Relaxed structures from a DFT study of Mn at the Σ9 (221)[1-10] symmetric tilt grain boundary in fcc Ir

They can include metastable forms and reference structures, such as a clean host or a free molecule. Learned potentials proposed many of the starting structures, and made any amorphous part.

A bicrystal and its third vector (Ir151Mn, net moment 2.8 μB), relaxed in r2SCAN:
152
Lattice="5.4376 8.1564 0.0021 -5.4376 8.1564 0.0021 0.0001 0.0065 24.9515" pbc="T T T"
Ir -3.397 6.17 0.545
Ir -0.681 6.17 0.545
Ir 2.04 6.169 0.546
Ir -0.681 14.326 0.546
Ir -4.759 8.352 1.168
Ir -2.039 8.354 1.176
Ir 0.681 8.352 1.166
Ir 3.398 8.352 1.166
Ir -0.679 2.531 1.717
Ir -3.398 10.688 1.72
Ir -0.681 10.688 1.718
Ir 2.038 10.687 1.719
Ir -2.039 4.751 2.401
Ir 0.679 4.751 2.399
Ir -2.039 12.909 2.405
Ir 0.68 12.908 2.399
Ir -3.406 7.011 3.059
Ir -0.673 7.011 3.059
Ir 2.039 7.018 3.054
Ir -0.68 15.174 3.054
Ir 0.68 1.14 3.674
Ir -2.039 9.295 3.675
Ir 0.679 9.296 3.674
Ir 3.398 9.293 3.674
Ir -0.679 3.394 4.306
Ir 2.04 3.396 4.307
Ir -0.681 11.552 4.307
Ir 2.038 11.55 4.308
Ir -2.039 5.663 4.973
Ir 0.675 5.664 4.967
Ir 3.398 5.657 4.972
Ir 0.684 13.82 4.967
Ir -3.396 7.951 5.6
Ir -0.683 7.951 5.6
Ir 2.037 7.95 5.604
Ir 4.76 7.95 5.602
Ir 0.691 2.041 6.245
Ir -2.039 10.203 6.243
Ir 0.668 10.197 6.245
Ir 3.398 10.193 6.24
Ir -0.677 4.279 6.873
Ir 2.036 4.287 6.879
Ir -0.677 12.443 6.879
Ir 2.036 12.435 6.875
Ir -2.039 6.571 7.501
Ir 0.684 6.56 7.498
Ir 3.398 6.56 7.499
Ir 0.675 14.717 7.498
Ir -3.392 8.846 8.171
Ir -0.687 8.846 8.168
Ir 2.034 8.835 8.17
Ir 4.763 8.835 8.17
Ir 0.681 2.934 8.804
Mn -2.039 11.084 8.836
Ir 0.678 11.09 8.804
Ir 3.398 11.093 8.801
Ir -3.403 5.216 9.412
Ir -0.676 5.216 9.412
Ir 2.041 5.207 9.414
Ir -0.682 13.364 9.414
Ir -4.757 7.482 10.066
Ir -2.039 7.488 10.065
Ir 0.679 7.482 10.068
Ir 3.398 7.479 10.062
Ir -0.681 1.54 10.76
Ir -3.397 9.687 10.762
Ir -0.682 9.687 10.76
Ir 2.041 9.696 10.762
Ir -2.039 3.883 11.296
Ir 0.69 3.881 11.298
Ir -2.039 12.045 11.313
Ir 0.669 12.038 11.298
Ir -3.4 6.063 11.923
Ir -0.678 6.063 11.923
Ir 2.041 6.069 11.926
Ir -0.682 14.225 11.926
Ir 0.681 2.003 13.023
Ir -2.039 10.151 13.011
Ir 0.679 10.159 13.023
Ir 3.399 10.158 13.023
Ir -3.399 7.969 13.634
Ir -0.679 7.969 13.634
Ir 2.039 7.975 13.635
Ir 4.758 7.975 13.633
Ir -2.039 5.637 14.189
Ir 0.679 5.638 14.194
Ir 3.398 5.641 14.194
Ir 0.68 13.794 14.194
Ir -0.678 3.417 14.875
Ir 2.04 3.418 14.878
Ir -0.68 11.575 14.878
Ir 2.037 11.574 14.878
Ir 0.681 1.151 15.529
Ir -2.039 9.308 15.523
Ir 0.679 9.308 15.529
Ir 3.398 9.307 15.529
Ir -3.398 7.031 16.144
Ir -0.68 7.031 16.144
Ir 2.039 7.032 16.146
Ir -0.679 15.188 16.146
Ir -2.039 4.773 16.777
Ir 0.679 4.776 16.781
Ir -2.039 12.932 16.781
Ir 0.68 12.932 16.781
Ir -0.68 2.506 17.444
Ir -3.398 10.663 17.448
Ir -0.68 10.663 17.446
Ir 2.039 10.662 17.446
Ir -4.758 8.374 18.078
Ir -2.039 8.374 18.074
Ir 0.679 8.374 18.076
Ir 3.398 8.374 18.076
Ir -3.399 6.13 18.708
Ir -0.679 6.13 18.708
Ir 2.039 6.131 18.712
Ir -0.68 14.287 18.712
Ir -2.039 3.887 19.345
Ir 0.68 3.887 19.347
Ir -2.039 12.043 19.347
Ir 0.68 12.043 19.347
Ir -0.68 1.598 19.974
Ir -3.398 9.755 19.978
Ir -0.68 9.755 19.976
Ir 2.039 9.754 19.976
Ir -4.758 7.486 20.641
Ir -2.039 7.487 20.64
Ir 0.68 7.486 20.643
Ir 3.398 7.486 20.641
Ir -3.399 5.23 21.275
Ir -0.68 5.23 21.275
Ir 2.039 5.23 21.277
Ir -0.68 13.387 21.277
Ir 0.679 2.953 21.893
Ir -2.039 11.109 21.893
Ir 0.68 11.109 21.893
Ir 3.398 11.109 21.893
Ir -3.398 8.844 22.548
Ir -0.681 8.844 22.546
Ir 2.039 8.844 22.545
Ir 4.758 8.844 22.545
Ir -2.039 6.623 23.229
Ir 0.679 6.624 23.232
Ir 3.398 6.624 23.229
Ir 0.68 14.78 23.232
Ir -0.679 4.288 23.781
Ir 2.039 4.286 23.784
Ir -0.679 12.443 23.784
Ir 2.039 12.444 23.783
Ir 0.679 2.103 24.403
Ir -2.039 10.261 24.404
Ir 0.68 10.26 24.403
Ir 3.398 10.262 24.403

A bicrystal and its third vector (Ir75Mn, net moment 3.2 μB), relaxed in r2SCAN:
76
Lattice="5.4376 0 -0.0001 2.7188 8.1564 0.0045 -0.0005 0.014 24.9462" pbc="T T T"
Ir 4.757 6.177 0.548
Ir 7.481 6.177 0.548
Ir 0.682 0.208 1.188
Ir 3.401 0.197 1.165
Ir 2.041 2.535 1.725
Ir 4.759 2.535 1.724
Ir 3.401 4.758 2.399
Ir 6.12 4.757 2.407
Ir 4.757 7.017 3.061
Ir 7.483 7.017 3.061
Ir 0.682 1.143 3.683
Ir 3.401 1.145 3.681
Ir 2.044 3.399 4.31
Ir 4.759 3.399 4.31
Ir 3.401 5.672 4.967
Ir 6.12 5.654 4.974
Ir 4.764 7.951 5.606
Ir 7.477 7.951 5.606
Ir 0.683 2.041 6.248
Ir 3.402 2.046 6.256
Ir 2.043 4.286 6.882
Ir 4.76 4.286 6.882
Ir 6.12 6.541 7.498
Ir 3.402 6.566 7.5
Ir 2.042 0.679 8.172
Ir 4.761 0.679 8.172
Ir 3.402 2.929 8.81
Mn 6.12 2.922 8.83
Ir 2.047 5.209 9.413
Ir 4.756 5.208 9.413
Ir 3.401 7.492 10.072
Ir 6.12 7.473 10.061
Ir 2.037 1.523 10.766
Ir 4.764 1.523 10.766
Ir 3.402 3.881 11.286
Ir 6.12 3.888 11.302
Ir 2.043 6.065 11.926
Ir 4.758 6.065 11.926
Ir 0.679 2.004 13.01
Ir 3.398 2.014 13.019
Ir 4.757 7.981 13.629
Ir 7.474 7.981 13.63
Ir 3.398 5.651 14.196
Ir 6.117 5.653 14.198
Ir 2.038 3.429 14.877
Ir 4.756 3.429 14.876
Ir 0.678 1.163 15.519
Ir 3.397 1.163 15.524
Ir 4.756 7.044 16.146
Ir 7.475 7.044 16.146
Ir 3.397 4.789 16.777
Ir 6.115 4.786 16.776
Ir 2.038 2.52 17.444
Ir 4.756 2.519 17.444
Ir 0.678 0.234 18.071
Ir 3.396 0.233 18.074
Ir 4.755 6.146 18.709
Ir 7.475 6.146 18.709
Ir 3.396 3.901 19.344
Ir 6.115 3.902 19.345
Ir 2.037 1.616 19.972
Ir 4.756 1.616 19.972
Ir 3.397 7.506 20.643
Ir 6.115 7.506 20.642
Ir 2.037 5.25 21.273
Ir 4.757 5.25 21.272
Ir 3.397 2.973 21.891
Ir 6.116 2.973 21.892
Ir 2.037 0.71 22.543
Ir 4.757 0.71 22.543
Ir 3.398 6.641 23.223
Ir 6.116 6.643 23.228
Ir 2.037 4.308 23.782
Ir 4.757 4.308 23.781
Ir 3.398 2.127 24.402
Ir 6.116 2.124 24.403

A bicrystal and its third vector (Ir37Mn, net moment 3.2 μB), relaxed in r2SCAN:
38
Lattice="2.7188 0 0 0 8.1564 0.0088 -0.0004 0.0271 24.9338" pbc="T T T"
Ir 2.039 6.186 0.547
Ir 0.679 0.21 1.186
Ir 2.038 2.54 1.724
Ir 0.679 4.761 2.396
Ir 2.039 7.016 3.064
Ir 0.679 1.149 3.686
Ir 2.039 3.404 4.308
Ir 0.68 5.664 4.966
Ir 2.039 7.954 5.606
Ir 0.68 2.049 6.255
Ir 2.039 4.292 6.884
Ir 0.679 6.546 7.494
Ir 2.039 0.69 8.174
Mn 0.68 2.913 8.825
Ir 2.039 5.197 9.395
Ir 0.68 7.486 10.058
Ir 2.039 1.505 10.773
Ir 0.68 3.888 11.277
Ir 2.039 6.065 11.915
Ir 0.678 2.035 13.004
Ir 2.037 8.003 13.612
Ir 0.678 5.68 14.189
Ir 2.037 3.457 14.865
Ir 0.678 1.188 15.506
Ir 2.037 7.072 16.135
Ir 0.678 4.814 16.765
Ir 2.038 2.545 17.43
Ir 0.678 0.26 18.061
Ir 2.037 6.173 18.697
Ir 0.678 3.927 19.331
Ir 2.037 1.643 19.96
Ir 0.678 7.532 20.631
Ir 2.037 5.275 21.259
Ir 0.678 3 21.88
Ir 2.037 0.737 22.532
Ir 0.678 6.666 23.211
Ir 2.038 4.335 23.772
Ir 0.678 2.152 24.391
